Relaxed structures: Nb2Fe3Si

In Nb2Fe3Si, one Fe atom in 18 was replaced by Mn or Mo. All runs used one cell of 36 atoms, in which the atoms and the lattice relaxed.

Nb2Fe3Si (P63/mmc), spin-polarized, relaxed in PBEsol (doubtful):
{"group": "P6_3/mmc", "cell": {"a": 4.776, "c": 7.758}, "sites": [["Fe", "6h", 0.1709, 0.3419, 0.75], ["Nb", "4f", "1/3", "2/3", 0.0628], ["Si", "2a", 0, 0, 0]]}

Mn substituting for Fe in Nb2Fe3Si (P63/mmc), 1 in 18, spin-polarized, relaxed in PBEsol (doubtful):
{"group": "Amm2", "cell": {"a": 7.76, "b": 14.325, "c": 8.281}, "sites": [["Fe", "2a", 0, 0, 0.1626], ["Fe", "4d", 0, 0.0813, 0.9195], ["Fe", "4d", 0, 0.0858, 0.4187], ["Fe", "4d", 0, 0.1667, 0.6626], ["Fe", "4d", 0, 0.2479, 0.4188], ["Fe", "4e", 0.5, 0.0813, 0.749], ["Fe", "4e", 0.5, 0.0853, 0.2475], ["Fe", "4e", 0.5, 0.1673, 0.0044], ["Fe", "4e", 0.5, 0.248, 0.2482], ["Mn", "2b", 0.5, 0, 0.5052], ["Nb", "4c", 0.1868, 0, 0.6661], ["Nb", "4c", 0.3134, 0, 0.9998], ["Nb", "8f", 0.1872, 0.1669, 0.1663], ["Nb", "8f", 0.3132, 0.1663, 0.4999], ["Si", "4c", 0.2495, 0, 0.3327], ["Si", "8f", 0.2499, 0.1666, 0.8332]]}

Mo substituting for Fe in Nb2Fe3Si (P63/mmc), 1 in 18, spin-polarized, relaxed in PBEsol (doubtful):
{"group": "Amm2", "cell": {"a": 7.792, "b": 14.375, "c": 8.329}, "sites": [["Fe", "2b", 0.5, 0, 0.5064], ["Fe", "4d", 0, 0.0823, 0.9091], ["Fe", "4d", 0, 0.0856, 0.4231], ["Fe", "4d", 0, 0.1691, 0.6613], ["Fe", "4d", 0, 0.2478, 0.4169], ["Fe", "4e", 0.5, 0.0821, 0.7457], ["Fe", "4e", 0.5, 0.0867, 0.2475], ["Fe", "4e", 0.5, 0.1675, 0.0035], ["Fe", "4e", 0.5, 0.2481, 0.2477], ["Mo", "2a", 0, 0, 0.1575], ["Nb", "4c", 0.1873, 0, 0.6685], ["Nb", "4c", 0.3205, 0, 0.0012], ["Nb", "8f", 0.1892, 0.1677, 0.1662], ["Nb", "8f", 0.3129, 0.1674, 0.5007], ["Si", "4c", 0.2574, 0, 0.3412], ["Si", "8f", 0.2509, 0.1666, 0.8342]]}
